Relaxed structures from a DFT study of Rh(CH2CHCHCH2)Cp adsorbed on Rh(111)

They can include metastable forms and reference structures, such as a clean host or a free molecule. Learned potentials proposed many of the starting structures, and made any amorphous part.

A slab (C9H11Rh101), relaxed in rev-vdW-DF2 with the first 50 atoms held:
121
Lattice="13.4753 0 0 -6.7377 11.67 0 0 0 25" pbc="T T F"
Rh 0 1.556 6
Rh 2.695 1.556 6
Rh 5.39 1.556 6
Rh 8.085 1.556 6
Rh 10.78 1.556 6
Rh -1.347 3.89 6
Rh 1.348 3.89 6
Rh 4.043 3.89 6
Rh 6.738 3.89 6
Rh 9.433 3.89 6
Rh -2.695 6.224 6
Rh 0 6.224 6
Rh 2.695 6.224 6
Rh 5.39 6.224 6
Rh 8.085 6.224 6
Rh -4.043 8.558 6
Rh -1.347 8.558 6
Rh 1.348 8.558 6
Rh 4.043 8.558 6
Rh 6.738 8.558 6
Rh -5.39 10.892 6
Rh -2.695 10.892 6
Rh 0 10.892 6
Rh 2.695 10.892 6
Rh 5.39 10.892 6
Rh 1.348 0.778 8.2
Rh 4.043 0.778 8.2
Rh 6.738 0.778 8.2
Rh 9.433 0.778 8.2
Rh 12.128 0.778 8.2
Rh 0 3.112 8.2
Rh 2.695 3.112 8.2
Rh 5.39 3.112 8.2
Rh 8.085 3.112 8.2
Rh 10.78 3.112 8.2
Rh -1.347 5.446 8.2
Rh 1.348 5.446 8.2
Rh 4.043 5.446 8.2
Rh 6.738 5.446 8.2
Rh 9.433 5.446 8.2
Rh -2.695 7.78 8.2
Rh 0 7.78 8.2
Rh 2.695 7.78 8.2
Rh 5.39 7.78 8.2
Rh 8.085 7.78 8.2
Rh -4.043 10.114 8.2
Rh -1.347 10.114 8.2
Rh 1.348 10.114 8.2
Rh 4.043 10.114 8.2
Rh 6.738 10.114 8.2
Rh 9.441 2.323 10.347
Rh -1.335 7 10.348
Rh -0.002 0.019 10.385
Rh 2.692 0.005 10.358
Rh 5.39 0 10.359
Rh 8.087 0.001 10.361
Rh 10.784 0.005 10.358
Rh -1.338 2.341 10.383
Rh 1.337 2.34 10.382
Rh 4.036 2.334 10.358
Rh 6.739 2.337 10.358
Rh -2.692 4.666 10.387
Rh -0.001 4.656 10.383
Rh 2.678 4.66 10.385
Rh 5.388 4.665 10.362
Rh 8.094 4.666 10.361
Rh -4.036 6.995 10.361
Rh 1.345 6.995 10.359
Rh 4.041 6.996 10.357
Rh 6.742 6.999 10.361
Rh -5.389 9.339 10.362
Rh -2.697 9.333 10.359
Rh 0 9.334 10.361
Rh 2.697 9.335 10.357
Rh 5.395 9.34 10.357
Rh 2.733 1.534 12.516
Rh 10.744 1.542 12.524
Rh 5.401 1.552 12.528
Rh 8.084 1.56 12.526
Rh 4.067 3.898 12.521
Rh 6.739 3.886 12.54
Rh 2.709 6.24 12.53
Rh 5.394 6.229 12.527
Rh 8.06 6.239 12.534
Rh -0.008 6.261 12.524
Rh -4.038 8.559 12.54
Rh -1.353 8.555 12.527
Rh 1.356 8.563 12.53
Rh 4.044 8.557 12.53
Rh 6.736 8.552 12.527
Rh -5.385 10.867 12.521
Rh -2.686 10.884 12.528
Rh 0.003 10.89 12.528
Rh 2.695 10.882 12.53
Rh 5.383 10.871 12.53
Rh -1.347 3.89 12.609
Rh 9.427 3.879 12.568
Rh -2.691 6.232 12.573
Rh 0.004 1.52 12.697
Rh 1.38 3.905 12.696
C -0.834 3.594 14.65
Rh 9.37 5.464 14.597
C 0.746 1.829 14.727
C -0.658 2.131 14.708
C 1.485 3.11 14.727
C 0.521 4.174 14.708
H 1.175 0.91 15.127
H 12.039 1.46 15.076
H 2.495 3.2 15.127
H 0.713 5.184 15.076
H -1.666 4.074 15.177
H 8.136 3.263 15.972
H -2.83 7.609 16.019
H 6.937 5.437 16.065
H 8.161 7.559 16.091
C 8.702 4.167 16.203
C -3.332 6.664 16.23
C 8.012 5.4 16.261
C 8.73 6.644 16.274
H 9.631 4.001 16.757
H -2.73 5.932 16.777

A slab (C9H11Rh101), relaxed in rev-vdW-DF2 with the first 50 atoms held:
121
Lattice="13.4753 0 0 -6.7377 11.67 0 0 0 25" pbc="T T F"
Rh 0 1.556 6
Rh 2.695 1.556 6
Rh 5.39 1.556 6
Rh 8.085 1.556 6
Rh 10.78 1.556 6
Rh -1.347 3.89 6
Rh 1.348 3.89 6
Rh 4.043 3.89 6
Rh 6.738 3.89 6
Rh 9.433 3.89 6
Rh -2.695 6.224 6
Rh 0 6.224 6
Rh 2.695 6.224 6
Rh 5.39 6.224 6
Rh 8.085 6.224 6
Rh -4.043 8.558 6
Rh -1.347 8.558 6
Rh 1.348 8.558 6
Rh 4.043 8.558 6
Rh 6.738 8.558 6
Rh -5.39 10.892 6
Rh -2.695 10.892 6
Rh 0 10.892 6
Rh 2.695 10.892 6
Rh 5.39 10.892 6
Rh 1.348 0.778 8.2
Rh 4.043 0.778 8.2
Rh 6.738 0.778 8.2
Rh 9.433 0.778 8.2
Rh 12.128 0.778 8.2
Rh 0 3.112 8.2
Rh 2.695 3.112 8.2
Rh 5.39 3.112 8.2
Rh 8.085 3.112 8.2
Rh 10.78 3.112 8.2
Rh -1.347 5.446 8.2
Rh 1.348 5.446 8.2
Rh 4.043 5.446 8.2
Rh 6.738 5.446 8.2
Rh 9.433 5.446 8.2
Rh -2.695 7.78 8.2
Rh 0 7.78 8.2
Rh 2.695 7.78 8.2
Rh 5.39 7.78 8.2
Rh 8.085 7.78 8.2
Rh -4.043 10.114 8.2
Rh -1.347 10.114 8.2
Rh 1.348 10.114 8.2
Rh 4.043 10.114 8.2
Rh 6.738 10.114 8.2
Rh 10.768 4.662 10.343
Rh 5.395 0.003 10.36
Rh 8.099 0.002 10.367
Rh 10.791 0.008 10.395
Rh 1.329 2.328 10.374
Rh 4.038 2.333 10.361
Rh 6.746 2.331 10.365
Rh 9.454 2.321 10.389
Rh 12.119 2.318 10.375
Rh -0.004 4.657 10.365
Rh 2.687 4.666 10.367
Rh 5.387 4.668 10.358
Rh 8.087 4.662 10.364
Rh -1.348 7.002 10.358
Rh 1.348 7.006 10.36
Rh 4.04 7.016 10.37
Rh 6.734 7.004 10.357
Rh 9.43 7.003 10.357
Rh -2.695 9.337 10.358
Rh 0.006 9.341 10.357
Rh 5.388 9.344 10.373
Rh 8.082 9.338 10.355
Rh 2.7 9.351 10.369
Rh 6.707 11.646 10.371
Rh -4.051 11.668 10.359
Rh 0.061 1.513 12.515
Rh 2.714 1.557 12.534
Rh 5.391 1.559 12.531
Rh 8.073 1.574 12.525
Rh 4.039 3.888 12.532
Rh 6.728 3.896 12.53
Rh 9.427 3.909 12.533
Rh -1.371 3.973 12.503
Rh -2.698 6.235 12.524
Rh 0.009 6.238 12.531
Rh 2.691 6.221 12.535
Rh 5.395 6.212 12.53
Rh 8.085 6.224 12.532
Rh 4.045 8.52 12.527
Rh 6.761 8.539 12.521
Rh -4.034 8.556 12.527
Rh -1.346 8.564 12.526
Rh 1.338 8.556 12.528
Rh -5.367 10.884 12.523
Rh -2.687 10.89 12.529
Rh -0.005 10.891 12.526
Rh 1.33 3.88 12.561
Rh 2.693 10.924 12.581
Rh 5.425 10.87 12.72
Rh 10.784 1.606 12.821
Rh -0.763 2.637 14.592
C 4.419 10.309 14.622
C 3.187 11.119 14.601
C 10.357 0.853 14.818
H 4.413 9.233 14.845
C 5.548 11.163 14.871
H 2.277 10.748 15.094
C 11.768 0.833 15.286
H 9.652 1.546 15.29
H 1.525 4.18 15.319
H 6.501 10.789 15.251
H -0.646 5.349 15.45
C 0.69 3.67 15.813
H 1.677 1.751 15.851
C -0.569 4.358 15.906
C 0.774 2.294 16.138
H 10.78 4.16 16.18
C -1.727 3.679 16.334
H 11.887 0.999 16.37
H 0.233 1.886 16.995
H -1.689 2.937 17.134

A slab (C9H11Rh101), relaxed in rev-vdW-DF2 with the first 50 atoms held:
121
Lattice="13.4753 0 0 -6.7377 11.67 0 0 0 25" pbc="T T F"
Rh 0 1.556 6
Rh 2.695 1.556 6
Rh 5.39 1.556 6
Rh 8.085 1.556 6
Rh 10.78 1.556 6
Rh -1.347 3.89 6
Rh 1.348 3.89 6
Rh 4.043 3.89 6
Rh 6.738 3.89 6
Rh 9.433 3.89 6
Rh -2.695 6.224 6
Rh 0 6.224 6
Rh 2.695 6.224 6
Rh 5.39 6.224 6
Rh 8.085 6.224 6
Rh -4.043 8.558 6
Rh -1.347 8.558 6
Rh 1.348 8.558 6
Rh 4.043 8.558 6
Rh 6.738 8.558 6
Rh -5.39 10.892 6
Rh -2.695 10.892 6
Rh 0 10.892 6
Rh 2.695 10.892 6
Rh 5.39 10.892 6
Rh 1.348 0.778 8.2
Rh 4.043 0.778 8.2
Rh 6.738 0.778 8.2
Rh 9.433 0.778 8.2
Rh 12.128 0.778 8.2
Rh 0 3.112 8.2
Rh 2.695 3.112 8.2
Rh 5.39 3.112 8.2
Rh 8.085 3.112 8.2
Rh 10.78 3.112 8.2
Rh -1.347 5.446 8.2
Rh 1.348 5.446 8.2
Rh 4.043 5.446 8.2
Rh 6.738 5.446 8.2
Rh 9.433 5.446 8.2
Rh -2.695 7.78 8.2
Rh 0 7.78 8.2
Rh 2.695 7.78 8.2
Rh 5.39 7.78 8.2
Rh 8.085 7.78 8.2
Rh -4.043 10.114 8.2
Rh -1.347 10.114 8.2
Rh 1.348 10.114 8.2
Rh 4.043 10.114 8.2
Rh 6.738 10.114 8.2
Rh 2.708 4.666 10.348
Rh -6.73 11.659 10.347
Rh 2.704 0.007 10.383
Rh 5.379 0.006 10.383
Rh 8.079 0 10.358
Rh 10.782 0.003 10.358
Rh -1.339 2.331 10.36
Rh 1.351 2.333 10.388
Rh 4.041 2.323 10.383
Rh 6.72 2.326 10.385
Rh 9.431 2.331 10.361
Rh -2.691 4.666 10.361
Rh 0.006 4.661 10.362
Rh 5.387 4.661 10.359
Rh 8.084 4.662 10.357
Rh -4.038 7.006 10.357
Rh -1.346 7.005 10.362
Rh 1.345 6.999 10.359
Rh 4.042 7 10.361
Rh 6.739 7.001 10.357
Rh -5.386 9.341 10.358
Rh -0.003 9.341 10.358
Rh 2.695 9.336 10.359
Rh 5.392 9.337 10.361
Rh -2.697 9.355 10.385
Rh 8.109 1.564 12.521
Rh 10.782 1.551 12.539
Rh -1.374 3.903 12.533
Rh 4.035 3.927 12.524
Rh 6.752 3.906 12.53
Rh 9.436 3.895 12.527
Rh -2.698 6.218 12.527
Rh 0.004 6.225 12.54
Rh 2.69 6.221 12.527
Rh 5.398 6.229 12.53
Rh 8.086 6.223 12.53
Rh -4.05 8.537 12.53
Rh -1.343 8.533 12.521
Rh 6.737 8.548 12.53
Rh 1.356 8.55 12.528
Rh 4.045 8.556 12.528
Rh -5.426 10.879 12.523
Rh 0.038 10.87 12.516
Rh 2.706 10.888 12.528
Rh 5.389 10.897 12.526
Rh -0.004 1.545 12.567
Rh 2.695 1.556 12.61
Rh 1.35 3.899 12.574
Rh 5.423 1.571 12.696
Rh -2.692 10.857 12.697
Rh -0.069 3.133 14.597
C 5.527 0.774 14.726
C 3.21 1.26 14.65
C 4.565 1.84 14.708
C -1.95 11.164 14.727
C -3.353 11.467 14.708
H 6.538 0.863 15.126
H 4.757 2.849 15.076
H -1.522 10.244 15.127
H -4.132 10.796 15.076
H 2.379 1.742 15.178
H 12.221 0.893 15.948
H 10.963 3.034 16.049
H 1.137 5.305 16.043
H -1.345 5.187 16.092
C -0.715 1.811 16.188
C 0.66 4.345 16.244
C -1.438 3.024 16.251
C -0.753 4.287 16.276
H 0.216 1.667 16.747
H 1.277 3.627 16.792

A slab (C9H11Rh101), relaxed in rev-vdW-DF2 with the first 50 atoms held:
121
Lattice="13.4753 0 0 -6.7377 11.67 0 0 0 25" pbc="T T F"
Rh 0 1.556 6
Rh 2.695 1.556 6
Rh 5.39 1.556 6
Rh 8.085 1.556 6
Rh 10.78 1.556 6
Rh -1.347 3.89 6
Rh 1.348 3.89 6
Rh 4.043 3.89 6
Rh 6.738 3.89 6
Rh 9.433 3.89 6
Rh -2.695 6.224 6
Rh 0 6.224 6
Rh 2.695 6.224 6
Rh 5.39 6.224 6
Rh 8.085 6.224 6
Rh -4.043 8.558 6
Rh -1.347 8.558 6
Rh 1.348 8.558 6
Rh 4.043 8.558 6
Rh 6.738 8.558 6
Rh -5.39 10.892 6
Rh -2.695 10.892 6
Rh 0 10.892 6
Rh 2.695 10.892 6
Rh 5.39 10.892 6
Rh 1.348 0.778 8.2
Rh 4.043 0.778 8.2
Rh 6.738 0.778 8.2
Rh 9.433 0.778 8.2
Rh 12.128 0.778 8.2
Rh 0 3.112 8.2
Rh 2.695 3.112 8.2
Rh 5.39 3.112 8.2
Rh 8.085 3.112 8.2
Rh 10.78 3.112 8.2
Rh -1.347 5.446 8.2
Rh 1.348 5.446 8.2
Rh 4.043 5.446 8.2
Rh 6.738 5.446 8.2
Rh 9.433 5.446 8.2
Rh -2.695 7.78 8.2
Rh 0 7.78 8.2
Rh 2.695 7.78 8.2
Rh 5.39 7.78 8.2
Rh 8.085 7.78 8.2
Rh -4.043 10.114 8.2
Rh -1.347 10.114 8.2
Rh 1.348 10.114 8.2
Rh 4.043 10.114 8.2
Rh 6.738 10.114 8.2
Rh 4.038 2.329 10.349
Rh -0.005 9.33 10.335
Rh 0 0 10.359
Rh 5.394 0 10.379
Rh 8.084 0.01 10.391
Rh 1.345 2.328 10.36
Rh 6.751 2.316 10.401
Rh 9.424 2.327 10.378
Rh 12.111 2.325 10.375
Rh -0.005 4.665 10.355
Rh 2.693 4.669 10.357
Rh 5.391 4.663 10.358
Rh 8.081 4.666 10.355
Rh 10.775 4.664 10.357
Rh -4.04 7.011 10.363
Rh -1.348 7.008 10.358
Rh 1.347 7.006 10.358
Rh 4.038 7.008 10.359
Rh 6.738 7.004 10.355
Rh -5.386 9.34 10.355
Rh 5.388 9.338 10.355
Rh -2.69 9.359 10.381
Rh 2.69 9.352 10.38
Rh -4.022 11.661 10.382
Rh 4.03 11.666 10.371
Rh 0.002 1.559 12.527
Rh 2.688 1.57 12.523
Rh 5.346 1.628 12.52
Rh -1.342 3.899 12.527
Rh 1.347 3.894 12.53
Rh 4.033 3.905 12.524
Rh 6.731 3.925 12.532
Rh 9.431 3.934 12.517
Rh -2.689 6.222 12.529
Rh 0.001 6.213 12.53
Rh 2.696 6.222 12.529
Rh 5.387 6.234 12.527
Rh 8.083 6.235 12.528
Rh -1.335 8.535 12.521
Rh 1.344 8.539 12.524
Rh -4.038 8.553 12.525
Rh 4.051 8.551 12.527
Rh 6.74 8.555 12.523
Rh 0.033 10.828 12.5
Rh -5.394 10.897 12.518
Rh 5.412 10.871 12.517
Rh 10.803 1.561 12.575
Rh 2.671 10.855 12.645
Rh 8.034 1.601 12.766
Rh -2.68 10.887 12.777
C 9.647 1.021 14.433
H 10.718 1.377 14.547
Rh 6.088 0.294 14.613
H -3.593 9.439 14.799
C -3.196 10.47 14.809
C 2.565 11.297 14.757
C 8.566 1.877 14.886
H -3.992 11.195 15.034
H 8.706 2.945 15.071
H 3.342 10.593 15.079
H 3.768 1.505 15.308
C 1.324 11.354 15.555
C 7.689 1.066 15.739
C -2.02 10.596 15.663
C 4.648 1.37 15.94
H -1.509 9.669 15.944
H 1.079 10.551 16.252
C 5.016 0.1 16.433
H 4.997 2.27 16.448
H 7.279 1.488 16.659
H 5.664 0.006 17.31

A slab (C9H11Rh101), relaxed in rev-vdW-DF2 with the first 50 atoms held:
121
Lattice="13.4753 0 0 -6.7377 11.67 0 0 0 25" pbc="T T F"
Rh 0 1.556 6
Rh 2.695 1.556 6
Rh 5.39 1.556 6
Rh 8.085 1.556 6
Rh 10.78 1.556 6
Rh -1.347 3.89 6
Rh 1.348 3.89 6
Rh 4.043 3.89 6
Rh 6.738 3.89 6
Rh 9.433 3.89 6
Rh -2.695 6.224 6
Rh 0 6.224 6
Rh 2.695 6.224 6
Rh 5.39 6.224 6
Rh 8.085 6.224 6
Rh -4.043 8.558 6
Rh -1.347 8.558 6
Rh 1.348 8.558 6
Rh 4.043 8.558 6
Rh 6.738 8.558 6
Rh -5.39 10.892 6
Rh -2.695 10.892 6
Rh 0 10.892 6
Rh 2.695 10.892 6
Rh 5.39 10.892 6
Rh 1.348 0.778 8.2
Rh 4.043 0.778 8.2
Rh 6.738 0.778 8.2
Rh 9.433 0.778 8.2
Rh 12.128 0.778 8.2
Rh 0 3.112 8.2
Rh 2.695 3.112 8.2
Rh 5.39 3.112 8.2
Rh 8.085 3.112 8.2
Rh 10.78 3.112 8.2
Rh -1.347 5.446 8.2
Rh 1.348 5.446 8.2
Rh 4.043 5.446 8.2
Rh 6.738 5.446 8.2
Rh 9.433 5.446 8.2
Rh -2.695 7.78 8.2
Rh 0 7.78 8.2
Rh 2.695 7.78 8.2
Rh 5.39 7.78 8.2
Rh 8.085 7.78 8.2
Rh -4.043 10.114 8.2
Rh -1.347 10.114 8.2
Rh 1.348 10.114 8.2
Rh 4.043 10.114 8.2
Rh 6.738 10.114 8.2
Rh -0.002 0.015 10.378
Rh 2.692 0.007 10.358
Rh 5.391 0.001 10.358
Rh 8.089 0.001 10.361
Rh 10.786 0.008 10.357
Rh -1.339 2.346 10.393
Rh 1.337 2.341 10.382
Rh 4.036 2.334 10.359
Rh 6.741 2.335 10.357
Rh 9.447 2.332 10.361
Rh -0.004 4.652 10.396
Rh 2.676 4.659 10.388
Rh 5.388 4.666 10.36
Rh 8.096 4.665 10.366
Rh 10.78 4.661 10.37
Rh -1.345 6.989 10.366
Rh 1.342 6.992 10.36
Rh 4.04 6.994 10.359
Rh 6.742 6.997 10.361
Rh 9.427 6.995 10.351
Rh -5.391 9.34 10.355
Rh -2.694 9.335 10.354
Rh 0.003 9.335 10.358
Rh 2.698 9.334 10.355
Rh 5.393 9.339 10.356
Rh 2.737 1.535 12.517
Rh 10.754 1.526 12.527
Rh 5.401 1.551 12.527
Rh 8.085 1.555 12.533
Rh 4.07 3.897 12.522
Rh 6.742 3.887 12.534
Rh 2.712 6.238 12.533
Rh 5.397 6.225 12.532
Rh 8.081 6.224 12.53
Rh -2.688 6.295 12.497
Rh 0.014 6.267 12.533
Rh 6.739 8.55 12.532
Rh -4.043 8.559 12.524
Rh -1.336 8.575 12.528
Rh 1.359 8.566 12.53
Rh 4.046 8.553 12.529
Rh -5.383 10.86 12.517
Rh -2.685 10.887 12.526
Rh 0.006 10.895 12.528
Rh 2.696 10.879 12.53
Rh 5.384 10.863 12.526
Rh 9.405 3.861 12.561
Rh 0.009 1.507 12.675
Rh -1.362 3.903 12.668
Rh 1.378 3.902 12.716
C 0.815 1.738 14.701
C -0.595 2.004 14.683
C 1.531 3.03 14.726
C -0.805 3.476 14.668
C 0.554 4.079 14.729
Rh -2.847 4.939 14.671
H 1.262 0.819 15.083
H 12.121 1.32 15.066
H 2.542 3.127 15.126
H 0.724 5.08 15.128
H 8.054 6.024 15.249
H -3.527 7.616 15.321
H -1.517 3.812 15.494
C 8.969 5.725 15.774
C -3.414 6.655 15.833
H 8.413 3.645 15.928
C 9.17 4.386 16.191
H -1.301 6.908 16.154
C -2.156 6.249 16.325
H 9.765 4.152 17.078
H -2.068 5.573 17.178
